Relaxed structures from a DFT study of these cases:
- an O vacancy with added H near the interface of SiO2 on 4H-SiC(11-20)
- an O vacancy near the interface of SiO2 on 4H-SiC(11-20)

They can include metastable forms and reference structures, such as a clean host or a free molecule. Learned potentials proposed many of the starting structures, and made any amorphous part.

A periodic cell (C80H5O57Si106, charge -1), relaxed in r2SCAN:
248
Lattice="10.6618 0 0 0 10.0772 0 0.455 0.5969 26.1351" pbc="T T T"
C 8.106 2.108 0.515
Si 2.806 0.149 0.607
C 2.829 2.07 0.575
C 6.422 9.514 0.615
Si 8.123 0.207 0.705
Si 1.024 2.63 0.75
Si 4.576 5.18 0.701
C 4.554 7.071 0.651
C 10.049 7.218 0.727
Si 6.345 7.618 0.653
C 1.085 9.509 0.744
Si 6.334 2.721 0.753
C 0.938 4.528 0.771
C 6.344 4.593 0.802
Si 9.925 5.349 0.77
Si 1.174 7.666 0.876
Si 9.025 2.728 2.124
Si 5.452 0.149 2.155
Si 0.129 0.172 2.212
C 5.466 2.038 2.248
Si 3.7 2.666 2.171
C 3.689 4.551 2.229
C 7.272 7.107 2.216
Si 3.722 7.711 2.238
Si 9.049 7.771 2.221
C 3.677 9.615 2.187
C 9.017 9.658 2.224
C 0.125 2.057 2.252
C 9.031 4.621 2.259
Si 1.915 5.163 2.277
Si 7.252 5.223 2.295
C 1.984 7.034 2.365
Si 2.805 0.17 3.739
C 2.799 2.063 3.733
C 8.138 2.092 3.714
C 6.36 9.619 3.721
Si 8.132 0.198 3.752
Si 1.016 2.683 3.784
Si 6.355 2.685 3.773
C 1.022 4.566 3.812
C 6.354 4.576 3.805
Si 4.581 5.202 3.772
Si 9.914 5.216 3.797
C 4.614 7.102 3.769
C 9.918 7.119 3.777
Si 1.04 7.723 3.816
Si 6.383 7.735 3.758
C 1.031 9.613 3.757
Si 0.139 0.175 5.303
Si 5.469 0.173 5.28
C 0.134 2.066 5.321
C 5.469 2.067 5.31
Si 3.689 2.69 5.286
Si 9.021 2.7 5.287
C 3.692 4.581 5.312
C 9.024 4.588 5.326
Si 1.917 5.21 5.334
Si 7.246 5.215 5.33
C 1.925 7.106 5.345
C 7.257 7.112 5.306
Si 3.704 7.73 5.304
Si 9.028 7.741 5.311
C 3.693 9.62 5.287
C 9.018 9.632 5.296
Si 2.804 0.178 6.834
Si 8.134 0.183 6.839
C 2.801 2.073 6.83
C 8.132 2.078 6.834
C 4.589 7.111 6.84
Si 6.364 7.738 6.842
C 1.025 9.627 6.847
C 6.357 9.627 6.829
Si 1.022 2.697 6.861
Si 6.354 2.697 6.852
C 1.028 4.586 6.87
C 6.358 4.587 6.863
Si 4.583 5.216 6.852
Si 9.914 5.22 6.86
C 9.918 7.117 6.852
Si 1.034 7.738 6.869
C 5.465 2.078 8.391
C 10.794 2.08 8.405
Si 3.686 2.7 8.376
Si 9.018 2.704 8.386
C 3.695 4.589 8.391
C 9.027 4.593 8.393
Si 1.919 5.221 8.409
Si 7.25 5.223 8.398
C 1.923 7.118 8.403
C 7.254 7.118 8.381
Si 3.7 7.739 8.379
Si 9.03 7.744 8.391
C 3.69 9.628 8.374
C 9.02 9.633 8.38
Si 5.467 10.259 8.377
Si 10.797 10.263 8.393
C 2.793 2.077 9.905
C 8.126 2.084 9.925
Si 6.349 2.705 9.941
C 1.034 4.596 9.949
C 6.365 4.594 9.937
Si 4.588 5.222 9.934
Si 9.921 5.227 9.931
C 4.594 7.116 9.903
C 9.926 7.123 9.925
Si 1.037 7.748 9.944
Si 6.371 7.745 9.92
C 1.018 9.64 9.934
C 6.352 9.635 9.917
Si 2.798 10.26 9.919
Si 8.13 10.265 9.923
Si 1.018 2.708 9.957
Si 3.672 2.703 11.443
C 7.283 7.126 11.448
Si 3.707 7.734 11.439
C 5.45 2.088 11.482
C 10.779 2.104 11.517
Si 9.009 2.713 11.47
C 3.7 4.585 11.47
C 9.039 4.602 11.463
Si 1.933 5.234 11.494
Si 7.26 5.229 11.475
C 1.931 7.128 11.477
Si 9.056 7.757 11.472
C 3.684 9.626 11.453
C 9.014 9.644 11.458
Si 5.45 10.272 11.46
Si 10.79 10.279 11.485
C 2.739 2.063 12.919
C 4.647 7.063 12.909
C 8.09 2.073 12.998
Si 6.335 2.713 13.044
C 6.381 4.596 13.028
Si 4.598 5.186 13.024
Si 9.953 5.259 12.988
C 9.955 7.141 13.015
Si 1.079 7.772 13.049
Si 6.385 7.761 12.967
C 1.004 9.648 13.017
C 6.317 9.653 12.986
Si 2.77 10.259 12.991
Si 8.094 10.251 12.998
Si 1.022 2.754 13.077
C 1.086 4.653 13.066
Si 3.846 7.715 14.411
Si 3.571 2.622 14.45
Si 8.978 2.76 14.451
C 9.038 4.64 14.491
Si 7.286 5.327 14.516
C 7.26 7.188 14.515
Si 9.021 7.73 14.548
C 3.728 9.559 14.469
C 8.998 9.585 14.48
Si 10.714 10.241 14.537
C 5.359 2.064 14.565
C 10.722 2.064 14.597
C 3.727 4.525 14.61
Si 1.997 5.369 14.634
C 2.072 7.249 14.578
Si 5.454 10.246 14.577
H 8.505 9.963 15.384
H 2.87 2.106 15.639
O 4.752 7.29 15.731
O 0.958 5.081 15.848
O 6.2 9.494 15.831
O 3.085 9.561 15.788
O 5.481 2.711 15.877
O 6.43 5.029 15.874
Si 10.015 5.346 15.942
O 9.698 6.952 15.865
O 0.585 9.506 15.882
O 8.442 2.364 15.963
O 0.327 2.466 16.003
Si 4.987 4.299 16.022
Si 6.28 7.847 15.992
Si 1.832 8.472 16.069
Si 9.667 2.83 16.957
O 9.58 4.449 17.228
O 6.891 7.503 17.447
O 4.357 4.578 17.465
O 1.853 7.77 17.47
O 9.655 2.089 18.347
Si 7.037 8.168 18.94
Si 4.567 4.131 19.004
O 10.814 8.501 18.968
O 8.34 9.089 19.041
O 4.139 2.59 19.166
O 3.498 7.685 19.193
Si 1.733 7.87 19.179
O 5.755 9.098 19.158
O 6.141 4.226 19.354
O 3.516 10.258 19.568
O 1.422 6.358 19.816
Si 4.307 8.883 19.841
Si 9.351 2.048 19.933
Si 9.717 9.138 19.904
O 3.712 5.004 20.02
O 7.151 7.077 20.131
Si 3.315 1.633 20.157
O 1.767 2.083 20.196
O 7.799 2.371 20.225
O 9.84 0.604 20.399
H 1.861 8.744 20.397
Si 6.906 3.641 20.657
O 10.177 3.147 20.772
Si 2.45 5.633 20.81
Si 1.016 2.964 21.32
O 7.748 4.849 21.305
O 9.642 8.39 21.344
O 4.567 8.642 21.437
O 1.674 4.408 21.538
Si 7.165 6.33 21.566
O 3.767 1.701 21.712
O 5.842 3.217 21.78
O 3.039 6.54 22.033
O 5.658 6.33 22.165
Si 4.4 7.338 22.367
Si 4.993 2.162 22.628
O 8.095 6.969 22.737
O 1.049 2.235 22.794
Si 8.971 8.327 22.788
O 5.886 0.886 22.999
O 7.98 9.548 23.155
Si 7.181 0.639 23.918
O 8.07 2.002 23.93
O 4.419 7.85 23.912
O 10.125 8.266 23.944
O 4.49 2.852 23.999
O 10.048 3.737 24.032
Si 0.868 3.098 24.144
O 2.213 4.011 24.358
O 7.599 4.544 24.428
Si 8.649 3.282 24.726
Si 3.641 3.645 25.097
Si 3.966 8.333 25.361
Si 10.305 8.966 25.378
O 6.473 10.467 25.39
O 4.334 5.067 25.52
Si 7.777 5.785 25.485
O 7.46 7.41 25.466
O 0.976 9.938 25.514
O 3.873 9.973 25.475
O 9.159 10.105 25.527
O 0.76 2.435 25.632
H 6.014 2.879 25.727
O 9.387 5.638 25.668
O 2.478 7.728 25.704
H 1.918 5.52 26.034

A periodic cell (C80H5O57Si106, charge +1), relaxed in r2SCAN:
248
Lattice="10.6618 0 0 0 10.0772 0 0.455 0.5969 26.1351" pbc="T T T"
C 8.11 2.114 0.498
Si 2.838 0.177 0.608
C 2.833 2.081 0.56
C 4.554 7.08 0.628
Si 6.353 7.622 0.644
C 6.431 9.515 0.586
Si 8.123 0.219 0.703
Si 1.027 2.634 0.741
Si 6.334 2.724 0.743
Si 4.578 5.183 0.694
C 10.056 7.214 0.721
C 0.941 4.53 0.753
C 6.344 4.599 0.787
Si 9.922 5.328 0.768
C 1.113 9.506 0.759
Si 1.18 7.641 0.886
Si 5.464 0.151 2.144
Si 9.021 2.727 2.119
Si 0.112 0.183 2.214
C 5.469 2.038 2.232
C 0.125 2.055 2.231
Si 3.707 2.671 2.169
C 3.692 4.554 2.214
C 9.03 4.617 2.246
C 7.272 7.105 2.2
Si 3.731 7.709 2.231
Si 9.04 7.771 2.231
C 3.686 9.612 2.16
C 9.014 9.656 2.212
Si 1.919 5.151 2.272
Si 7.25 5.22 2.289
C 1.991 7.029 2.351
Si 2.808 0.169 3.728
C 2.8 2.058 3.714
C 8.139 2.087 3.697
C 1.033 9.605 3.726
C 6.361 9.614 3.702
Si 8.129 0.195 3.751
Si 1.019 2.678 3.777
Si 6.356 2.681 3.766
C 1.021 4.559 3.794
C 6.354 4.571 3.789
Si 4.583 5.197 3.766
Si 9.914 5.208 3.791
C 4.616 7.098 3.75
C 9.92 7.111 3.76
Si 1.038 7.716 3.812
Si 6.383 7.73 3.752
Si 0.136 0.167 5.292
Si 5.468 0.166 5.271
C 0.134 2.056 5.3
C 5.469 2.058 5.292
Si 3.69 2.682 5.278
Si 9.021 2.692 5.278
C 3.692 4.572 5.294
C 9.023 4.578 5.309
Si 1.918 5.199 5.325
Si 7.246 5.205 5.321
C 1.926 7.096 5.325
C 7.257 7.102 5.288
Si 3.703 7.722 5.293
Si 9.027 7.731 5.304
C 3.692 9.611 5.264
C 9.018 9.622 5.279
Si 2.803 0.166 6.82
Si 8.131 0.171 6.828
C 2.8 2.06 6.811
C 8.131 2.064 6.816
Si 1.023 2.684 6.848
Si 6.353 2.684 6.841
C 6.357 4.574 6.845
Si 4.583 5.203 6.84
Si 9.914 5.207 6.848
C 4.588 7.098 6.82
C 9.918 7.103 6.833
Si 6.362 7.725 6.83
C 1.025 9.613 6.825
C 6.355 9.613 6.81
C 1.027 4.572 6.85
Si 1.032 7.724 6.855
C 5.463 2.061 8.374
C 10.793 2.063 8.385
Si 3.685 2.683 8.362
Si 9.017 2.688 8.372
C 3.693 4.571 8.371
C 9.025 4.576 8.374
Si 1.919 5.204 8.391
Si 7.249 5.206 8.383
C 1.922 7.1 8.38
C 7.253 7.101 8.361
Si 3.698 7.722 8.362
Si 9.027 7.727 8.375
C 3.688 9.61 8.355
C 9.017 9.616 8.361
Si 5.464 10.243 8.364
Si 10.794 10.247 8.376
C 2.791 2.055 9.886
C 8.123 2.063 9.906
Si 1.017 2.687 9.938
Si 6.347 2.684 9.925
C 1.032 4.574 9.926
C 6.363 4.573 9.918
Si 4.587 5.201 9.914
Si 9.919 5.206 9.911
C 4.593 7.095 9.883
C 9.924 7.101 9.904
Si 1.034 7.727 9.919
Si 6.368 7.725 9.902
C 1.016 9.618 9.913
C 6.348 9.615 9.9
Si 2.794 10.24 9.903
Si 8.126 10.245 9.906
Si 3.671 2.677 11.424
C 3.698 4.559 11.446
C 9.036 4.576 11.441
C 1.93 7.101 11.444
C 7.281 7.102 11.427
Si 3.705 7.71 11.416
Si 9.051 7.732 11.448
C 3.68 9.6 11.439
C 9.009 9.619 11.439
Si 5.444 10.249 11.444
C 5.448 2.063 11.466
C 10.776 2.077 11.496
Si 9.006 2.689 11.451
Si 1.931 5.207 11.467
Si 7.259 5.204 11.454
Si 10.784 10.255 11.463
C 2.738 2.032 12.901
C 4.65 7.033 12.886
Si 6.384 7.736 12.941
C 8.087 2.045 12.981
Si 6.333 2.685 13.028
C 1.082 4.619 13.037
C 6.379 4.568 13.007
Si 4.598 5.156 12.994
Si 9.95 5.228 12.961
C 9.953 7.111 12.99
Si 1.073 7.74 12.999
C 0.999 9.617 12.997
C 6.306 9.627 12.975
Si 2.766 10.23 12.978
Si 8.085 10.225 12.976
Si 1.02 2.722 13.052
Si 3.568 2.589 14.43
Si 8.975 2.728 14.432
Si 3.856 7.676 14.386
C 9.037 4.607 14.469
Si 7.286 5.296 14.488
C 2.074 7.203 14.518
C 7.262 7.156 14.488
Si 9.021 7.7 14.518
C 3.722 9.518 14.469
C 8.988 9.555 14.456
Si 10.697 10.214 14.504
C 5.357 2.036 14.556
C 10.72 2.033 14.577
C 3.724 4.494 14.578
Si 1.991 5.322 14.59
Si 5.449 10.218 14.572
H 8.495 9.933 15.36
H 2.866 2.075 15.621
O 4.755 7.254 15.722
O 0.96 5.051 15.818
O 9.7 6.921 15.845
O 3.059 9.473 15.796
O 6.198 9.458 15.828
O 5.467 2.691 15.871
O 6.433 5.005 15.852
Si 10.015 5.31 15.908
Si 1.782 8.402 15.945
O 0.559 9.461 15.857
O 8.447 2.335 15.954
O 0.337 2.426 15.986
Si 4.985 4.283 15.978
Si 6.291 7.81 15.957
Si 9.68 2.801 16.932
O 9.599 4.42 17.213
O 1.659 7.593 17.33
O 4.347 4.613 17.416
O 6.931 7.47 17.416
O 9.677 2.058 18.334
Si 1.732 7.769 18.927
Si 7.158 8.113 18.893
Si 4.548 4.258 18.968
O 8.607 8.856 18.95
O 5.855 9.055 19.13
O 3.315 7.991 19.207
O 4.022 2.776 19.257
O 6.115 4.315 19.343
O 0.64 8.902 19.341
O 3.672 10.396 19.604
O 1.389 6.451 19.817
Si 4.402 9.002 19.828
Si 9.307 2.093 19.899
O 3.732 5.272 19.903
Si 9.838 9.194 19.967
O 7.753 2.425 20.145
O 7.186 7.078 20.133
Si 3.294 1.726 20.21
O 1.706 1.999 20.223
O 9.686 0.64 20.454
Si 6.872 3.68 20.623
O 10.151 3.182 20.743
Si 2.449 5.684 20.781
Si 0.983 2.968 21.291
O 7.741 4.847 21.311
O 1.72 4.396 21.417
O 9.723 8.38 21.36
O 4.6 8.633 21.394
Si 7.163 6.326 21.56
O 5.804 3.241 21.736
O 3.709 1.765 21.775
O 3.004 6.604 22.007
O 5.647 6.327 22.146
Si 4.406 7.346 22.348
Si 4.991 2.198 22.631
O 8.088 6.985 22.719
O 1.023 2.279 22.779
Si 8.968 8.329 22.768
O 5.892 0.909 22.953
O 8.008 9.567 23.137
Si 7.177 0.656 23.887
O 8.079 2.007 23.918
O 4.406 7.88 23.88
O 10.13 8.237 23.928
O 4.527 2.875 24.016
O 10.044 3.77 24.032
Si 0.866 3.143 24.134
O 2.228 4.034 24.322
O 7.599 4.555 24.414
Si 8.646 3.293 24.72
H 1.734 9.799 24.854
Si 3.646 3.668 25.091
O 7.479 7.425 25.45
Si 3.982 8.333 25.35
Si 10.21 8.87 25.386
O 0.969 9.98 25.435
O 3.798 9.987 25.416
O 6.47 10.445 25.352
O 4.325 5.095 25.504
Si 7.776 5.79 25.478
O 9.22 10.119 25.536
O 0.783 2.439 25.602
H 6.022 2.879 25.712
O 9.389 5.659 25.653
O 2.451 7.782 25.654
H 1.918 5.522 26.014

A periodic cell (C80H5O57Si106, charge -1), relaxed in r2SCAN:
248
Lattice="10.6618 0 0 0 10.0772 0 0.455 0.5969 26.1351" pbc="T T T"
C 8.141 2.117 0.5
Si 2.752 0.143 0.632
C 2.838 2.085 0.578
C 4.575 7.085 0.647
Si 6.368 7.625 0.645
C 6.522 9.514 0.578
Si 8.242 0.202 0.671
Si 4.594 5.195 0.709
C 10.083 7.246 0.678
Si 1.036 2.627 0.763
Si 6.364 2.719 0.759
C 0.957 4.532 0.766
C 6.358 4.59 0.812
Si 9.96 5.378 0.765
Si 1.165 7.811 0.874
C 1.106 9.585 0.867
Si 5.504 0.148 2.143
Si 9.057 2.739 2.122
Si 0.196 0.164 2.237
C 5.492 2.04 2.245
Si 3.719 2.672 2.165
C 3.705 4.562 2.229
C 7.298 7.115 2.205
Si 3.733 7.732 2.235
Si 9.085 7.793 2.182
C 3.743 9.628 2.187
C 9.059 9.67 2.236
C 0.146 2.065 2.267
C 9.058 4.635 2.259
Si 1.93 5.194 2.265
Si 7.279 5.232 2.294
C 1.993 7.062 2.349
Si 2.833 0.168 3.733
Si 8.168 0.2 3.745
C 2.822 2.067 3.731
C 8.161 2.098 3.712
Si 6.407 7.742 3.745
C 6.399 9.625 3.724
Si 1.039 2.692 3.781
Si 6.379 2.688 3.766
C 1.044 4.577 3.809
C 6.374 4.58 3.803
Si 4.6 5.21 3.764
Si 9.939 5.23 3.789
C 4.636 7.108 3.765
C 9.941 7.129 3.76
Si 1.065 7.743 3.811
C 1.056 9.628 3.826
Si 0.166 0.179 5.324
Si 5.494 0.173 5.27
C 0.153 2.073 5.326
C 5.489 2.068 5.306
Si 3.709 2.69 5.275
Si 9.043 2.704 5.277
C 3.712 4.581 5.309
C 9.043 4.592 5.323
Si 1.937 5.216 5.323
Si 7.267 5.218 5.32
C 1.947 7.108 5.346
C 7.278 7.114 5.3
Si 3.724 7.734 5.293
Si 9.051 7.747 5.292
C 3.721 9.621 5.292
C 9.044 9.637 5.303
Si 2.823 0.175 6.827
Si 8.152 0.181 6.829
C 2.818 2.071 6.826
C 8.149 2.077 6.831
Si 6.372 2.695 6.84
Si 4.601 5.214 6.839
Si 9.933 5.22 6.848
C 4.608 7.109 6.837
C 9.937 7.117 6.844
Si 6.383 7.737 6.828
C 6.377 9.625 6.828
Si 1.04 2.697 6.852
C 1.046 4.585 6.867
C 6.376 4.584 6.858
Si 1.053 7.739 6.859
C 1.046 9.626 6.872
C 0.146 2.075 8.404
C 5.479 2.071 8.386
Si 3.7 2.693 8.362
Si 9.033 2.699 8.373
C 3.71 4.582 8.384
C 9.041 4.588 8.387
Si 1.935 5.216 8.394
Si 7.265 5.217 8.384
C 1.939 7.112 8.399
C 7.27 7.112 8.374
Si 3.716 7.733 8.364
Si 9.045 7.739 8.373
C 3.707 9.621 8.376
C 9.034 9.628 8.38
Si 0.151 10.258 8.392
Si 5.482 10.253 8.365
C 2.804 2.066 9.898
C 8.136 2.074 9.92
Si 1.03 2.698 9.942
Si 6.36 2.695 9.927
C 1.046 4.585 9.94
C 6.376 4.584 9.929
Si 4.6 5.211 9.916
Si 9.932 5.217 9.914
C 4.608 7.105 9.896
C 9.939 7.113 9.917
Si 1.049 7.738 9.925
Si 6.383 7.736 9.902
C 1.03 9.63 9.938
C 6.363 9.625 9.914
Si 2.808 10.25 9.909
Si 8.14 10.255 9.91
Si 3.681 2.687 11.427
C 7.293 7.112 11.436
Si 3.717 7.721 11.419
Si 5.457 10.259 11.446
C 5.458 2.074 11.477
C 10.786 2.089 11.511
Si 9.016 2.699 11.456
C 3.709 4.57 11.457
C 9.047 4.587 11.453
Si 1.942 5.218 11.472
Si 7.27 5.215 11.457
C 1.942 7.112 11.46
Si 9.063 7.743 11.451
C 3.692 9.611 11.453
C 9.02 9.63 11.453
Si 10.796 10.266 11.472
C 2.746 2.043 12.91
C 4.659 7.044 12.895
Si 6.394 7.746 12.942
C 8.095 2.055 12.993
Si 6.341 2.696 13.032
C 1.09 4.63 13.049
C 6.388 4.578 13.017
Si 4.607 5.166 12.998
Si 9.958 5.238 12.968
C 9.962 7.12 13.002
Si 1.082 7.751 13.006
C 1.008 9.627 13.011
C 6.316 9.637 12.983
Si 2.774 10.24 12.983
Si 8.094 10.234 12.982
Si 1.028 2.733 13.059
Si 3.575 2.602 14.433
Si 8.981 2.738 14.442
Si 3.859 7.688 14.388
C 9.041 4.617 14.48
Si 7.289 5.305 14.496
C 2.079 7.214 14.53
C 7.268 7.165 14.491
Si 9.028 7.707 14.525
C 3.727 9.529 14.476
C 8.995 9.563 14.467
Si 10.704 10.226 14.508
C 5.363 2.047 14.561
C 10.727 2.044 14.587
C 3.73 4.505 14.584
Si 1.997 5.332 14.596
Si 5.455 10.229 14.571
H 8.504 9.942 15.371
H 2.878 2.089 15.628
O 4.757 7.267 15.725
O 0.966 5.06 15.827
O 3.066 9.484 15.806
O 6.202 9.472 15.828
O 5.474 2.7 15.879
O 6.431 5.015 15.861
Si 10.019 5.314 15.918
O 9.703 6.925 15.855
Si 6.293 7.824 15.949
O 0.566 9.481 15.865
O 8.454 2.342 15.964
O 0.342 2.429 16.001
Si 4.983 4.291 15.989
Si 1.785 8.417 15.954
Si 9.686 2.798 16.951
O 9.608 4.421 17.223
O 1.63 7.615 17.336
O 4.318 4.612 17.414
O 6.93 7.477 17.398
O 9.674 2.045 18.346
Si 1.668 7.766 18.939
Si 7.086 8.082 18.9
Si 4.493 4.262 18.976
O 8.536 8.801 19.037
O 5.791 9.037 19.105
O 3.236 8.027 19.235
O 3.889 2.816 19.276
O 6.067 4.245 19.311
O 0.554 8.862 19.375
O 3.684 10.425 19.61
O 1.339 6.412 19.771
Si 9.286 2.067 19.915
O 3.717 5.328 19.887
Si 4.357 9.006 19.85
O 7.73 2.404 20.121
O 7.011 6.977 20.058
Si 9.769 9.143 20.055
Si 3.243 1.724 20.249
O 1.647 1.938 20.252
O 9.636 0.611 20.471
Si 6.823 3.636 20.61
O 10.12 3.165 20.748
Si 2.407 5.687 20.764
Si 0.951 2.946 21.313
O 7.649 4.831 21.297
O 1.717 4.367 21.359
O 9.677 8.336 21.445
O 4.566 8.618 21.403
Si 6.981 6.282 21.517
O 5.74 3.189 21.69
O 3.666 1.75 21.804
O 2.881 6.656 21.983
O 5.461 6.234 22.08
Si 4.311 7.34 22.374
O 7.811 7.048 22.639
Si 4.956 2.184 22.663
O 1.014 2.289 22.787
Si 8.821 8.277 22.827
O 5.876 0.914 22.974
O 8 9.631 23.094
H 1.188 8.968 23.579
Si 7.191 0.697 23.894
O 8.068 2.061 23.892
O 4.359 7.871 23.89
O 4.538 2.909 24.023
O 10.056 3.781 24.012
O 9.752 7.929 24.074
Si 0.871 3.134 24.161
O 2.243 4.021 24.315
O 0.964 9.545 24.314
O 7.611 4.577 24.414
Si 8.665 3.319 24.733
Si 3.646 3.666 25.129
Si 10.392 8.922 25.214
O 7.431 7.395 25.45
Si 3.967 8.365 25.386
O 6.542 10.465 25.358
O 4.341 5.095 25.52
Si 7.788 5.789 25.508
O 3.906 9.997 25.495
O 9.406 10.192 25.5
O 0.766 2.463 25.622
H 6.043 2.883 25.73
O 9.39 5.613 25.699
O 2.487 7.774 25.73
H 1.943 5.536 26.038

A periodic cell (C80H5O57Si106, net moment 1 μB), relaxed in r2SCAN:
248
Lattice="10.6618 0 0 0 10.0772 0 0.455 0.5969 26.1351" pbc="T T T"
C 8.142 2.113 0.506
Si 2.849 0.181 0.623
C 2.864 2.093 0.577
C 4.581 7.087 0.64
Si 6.375 7.625 0.649
C 6.507 9.515 0.586
Si 8.219 0.204 0.68
Si 4.599 5.193 0.703
C 10.076 7.242 0.67
Si 1.05 2.619 0.757
Si 6.365 2.721 0.758
C 0.96 4.524 0.756
C 6.362 4.593 0.804
Si 9.957 5.36 0.766
Si 1.169 7.754 0.84
C 1.204 9.576 0.979
Si 9.052 2.744 2.125
Si 5.514 0.155 2.151
C 5.497 2.045 2.247
Si 3.731 2.682 2.176
C 3.709 4.57 2.224
C 7.301 7.117 2.205
Si 3.742 7.728 2.231
Si 9.081 7.789 2.194
C 3.744 9.628 2.189
C 9.06 9.672 2.233
Si 0.165 0.202 2.291
C 0.149 2.077 2.265
C 9.059 4.636 2.257
Si 1.932 5.186 2.262
Si 7.279 5.232 2.294
C 1.989 7.07 2.33
Si 2.842 0.179 3.743
C 2.825 2.073 3.728
C 8.165 2.101 3.71
C 6.399 9.626 3.722
Si 8.164 0.206 3.754
Si 1.045 2.702 3.789
Si 6.383 2.693 3.772
C 1.048 4.584 3.804
C 6.376 4.584 3.8
Si 4.604 5.212 3.768
Si 9.939 5.23 3.793
C 4.636 7.111 3.758
C 9.943 7.131 3.756
Si 1.064 7.738 3.812
Si 6.409 7.742 3.75
C 1.065 9.626 3.815
Si 0.164 0.185 5.331
Si 5.497 0.178 5.277
C 0.157 2.077 5.321
C 5.492 2.072 5.304
Si 3.713 2.695 5.282
Si 9.045 2.708 5.283
C 3.715 4.585 5.305
C 9.045 4.595 5.32
Si 1.941 5.218 5.328
Si 7.268 5.221 5.324
C 1.949 7.112 5.337
C 7.279 7.117 5.297
Si 3.727 7.737 5.296
Si 9.051 7.748 5.298
C 3.723 9.625 5.288
C 9.045 9.64 5.299
Si 2.826 0.18 6.831
Si 8.153 0.185 6.835
C 2.821 2.075 6.824
C 8.151 2.08 6.828
Si 6.374 2.699 6.845
Si 4.603 5.218 6.844
C 4.609 7.112 6.832
C 9.938 7.12 6.84
Si 6.384 7.74 6.832
C 6.378 9.628 6.825
Si 1.043 2.701 6.857
C 1.048 4.589 6.862
C 6.378 4.588 6.856
Si 9.934 5.223 6.852
Si 1.054 7.74 6.86
C 1.048 9.629 6.862
C 0.148 2.078 8.399
C 5.481 2.075 8.384
Si 3.703 2.697 8.367
Si 9.034 2.703 8.377
C 3.711 4.586 8.381
C 9.043 4.591 8.384
Si 1.936 5.219 8.396
Si 7.267 5.22 8.387
C 1.94 7.115 8.392
C 7.271 7.115 8.37
Si 3.716 7.736 8.366
Si 9.046 7.742 8.377
C 3.708 9.624 8.371
C 9.036 9.631 8.376
Si 0.151 10.261 8.393
Si 5.483 10.257 8.369
C 2.806 2.069 9.895
C 8.138 2.077 9.917
Si 1.031 2.701 9.944
Si 6.362 2.698 9.93
C 1.046 4.588 9.936
C 6.377 4.587 9.927
Si 4.601 5.215 9.918
Si 9.933 5.22 9.917
C 4.608 7.108 9.892
C 9.939 7.116 9.913
Si 1.049 7.741 9.925
Si 6.383 7.739 9.904
C 1.031 9.633 9.932
C 6.364 9.628 9.911
Si 2.809 10.254 9.91
Si 8.141 10.259 9.912
Si 3.683 2.691 11.428
C 7.293 7.115 11.433
Si 3.717 7.724 11.419
C 3.692 9.614 11.45
Si 5.457 10.262 11.447
C 5.459 2.077 11.474
C 10.787 2.091 11.506
Si 9.017 2.702 11.458
C 3.709 4.573 11.454
C 9.048 4.59 11.451
Si 1.942 5.221 11.473
Si 7.27 5.218 11.459
C 1.942 7.115 11.454
Si 9.063 7.746 11.452
C 9.02 9.633 11.45
Si 10.796 10.269 11.471
C 2.746 2.045 12.907
C 4.658 7.046 12.89
Si 6.393 7.749 12.941
C 8.097 2.058 12.992
Si 6.342 2.699 13.034
C 1.089 4.632 13.045
C 6.388 4.581 13.014
Si 4.607 5.169 12.998
Si 9.957 5.24 12.969
C 9.961 7.123 13
Si 1.08 7.754 13.004
C 1.007 9.63 13.007
C 6.315 9.64 12.981
Si 2.773 10.244 12.983
Si 8.094 10.237 12.983
Si 1.029 2.736 13.058
Si 3.575 2.604 14.432
Si 8.983 2.74 14.444
Si 3.856 7.691 14.382
C 9.04 4.62 14.48
Si 7.288 5.307 14.498
C 2.077 7.216 14.524
C 7.266 7.167 14.488
Si 9.026 7.711 14.525
C 3.725 9.532 14.473
C 8.995 9.567 14.465
Si 10.704 10.229 14.508
C 10.729 2.047 14.585
C 5.363 2.05 14.56
C 3.729 4.508 14.581
Si 1.997 5.335 14.595
Si 5.453 10.233 14.57
H 8.502 9.945 15.369
H 2.875 2.089 15.625
O 4.751 7.266 15.717
O 0.966 5.064 15.824
O 3.065 9.484 15.803
O 6.2 9.472 15.825
O 5.471 2.703 15.877
O 6.427 5.018 15.86
Si 10.019 5.319 15.918
O 9.701 6.93 15.854
Si 6.285 7.824 15.942
Si 1.784 8.417 15.95
O 0.566 9.481 15.863
O 8.461 2.344 15.968
O 0.349 2.434 15.996
Si 4.979 4.293 15.988
Si 9.696 2.804 16.949
O 9.611 4.425 17.223
O 1.632 7.608 17.329
O 4.309 4.611 17.414
O 6.909 7.473 17.394
O 9.7 2.055 18.348
Si 1.661 7.747 18.932
Si 7.067 8.098 18.883
Si 4.484 4.241 18.97
O 8.517 8.821 19.001
O 5.768 9.053 19.093
O 3.952 2.759 19.248
O 3.236 7.978 19.24
O 6.055 4.274 19.321
O 0.548 8.85 19.36
O 3.601 10.383 19.622
O 1.317 6.4 19.772
Si 4.335 8.991 19.838
Si 9.286 2.063 19.908
O 3.665 5.253 19.905
Si 9.755 9.142 20.015
O 7.728 2.41 20.093
O 7 7.005 20.056
Si 3.242 1.719 20.23
O 1.657 1.998 20.238
O 9.632 0.603 20.46
Si 6.83 3.643 20.594
O 10.1 3.147 20.782
Si 2.374 5.676 20.775
Si 0.939 2.953 21.326
O 7.656 4.84 21.281
O 1.66 4.393 21.427
O 9.63 8.317 21.396
O 4.569 8.612 21.394
Si 6.966 6.28 21.494
O 5.772 3.183 21.697
O 3.674 1.755 21.788
O 2.871 6.656 21.981
O 5.445 6.213 22.061
Si 4.308 7.33 22.349
Si 4.964 2.183 22.645
O 7.769 7.048 22.642
O 1.02 2.253 22.791
Si 8.796 8.265 22.776
O 5.866 0.902 22.978
O 8.007 9.623 23.112
Si 7.178 0.686 23.892
O 8.066 2.043 23.909
O 4.369 7.87 23.873
O 4.545 2.903 24.015
O 9.763 7.9 24.005
H 1.472 9.013 23.999
O 10.078 3.743 24.064
Si 0.884 3.079 24.172
O 2.236 3.993 24.339
O 7.624 4.568 24.414
O 0.926 9.583 24.545
Si 8.664 3.302 24.739
Si 3.662 3.668 25.114
Si 10.281 8.842 25.206
Si 4 8.357 25.368
O 6.528 10.457 25.364
O 4.341 5.101 25.513
Si 7.793 5.787 25.498
O 7.453 7.403 25.456
O 3.897 9.998 25.473
O 9.38 10.154 25.529
O 0.814 2.377 25.636
H 6.047 2.88 25.728
O 9.396 5.623 25.69
O 2.499 7.78 25.69
H 1.941 5.522 26.022
